Relaxed crystal structures

YNi4B (P6/mmm), relaxed in PBEsol:
{"group": "P6/mmm", "cell": {"a": 4.912, "c": 6.873}, "sites": [["Y", "1a", 0, 0, 0], ["Y", "1b", 0, 0, 0.5], ["Ni", "2c", "1/3", "2/3", 0], ["Ni", "6i", 0.5, 0, 0.2907], ["B", "2d", "1/3", "2/3", 0.5]]}

Y2Ni11Be6 (R-3m), relaxed in r2SCAN:
{"group": "R-3m", "cell": {"a": 8.298, "c": 10.784}, "sites": [["Y", "6c", 0, 0, 0.3455], ["Ni", "6c", 0, 0, 0.1036], ["Ni", "9d", 0.5, 0, 0.5], ["Ni", "18h", 0.502, 0.498, 0.1508], ["Be", "18f", 0.2783, 0, 0]]}

YNi6B4 (P-6m2), relaxed in r2SCAN:
{"group": "P-6m2", "cell": {"a": 6.081, "c": 3.338}, "sites": [["Y", "1a", 0, 0, 0], ["Ni", "3j", 0.5326, 0.4674, 0], ["Ni", "3k", 0.2034, 0.7966, 0.5], ["B", "1c", "1/3", "2/3", 0], ["B", "3k", 0.789, 0.211, 0.5]]}

YNi7Al4 (P4/mmm), relaxed in r2SCAN:
{"group": "P4/mmm", "cell": {"a": 3.98, "c": 9.535}, "sites": [["Y", "1a", 0, 0, 0], ["Ni", "1c", 0.5, 0.5, 0], ["Ni", "4i", 0, 0.5, 0.2003], ["Ni", "2e", 0, 0.5, 0.5], ["Al", "2g", 0, 0, 0.3479], ["Al", "2h", 0.5, 0.5, 0.3431]]}
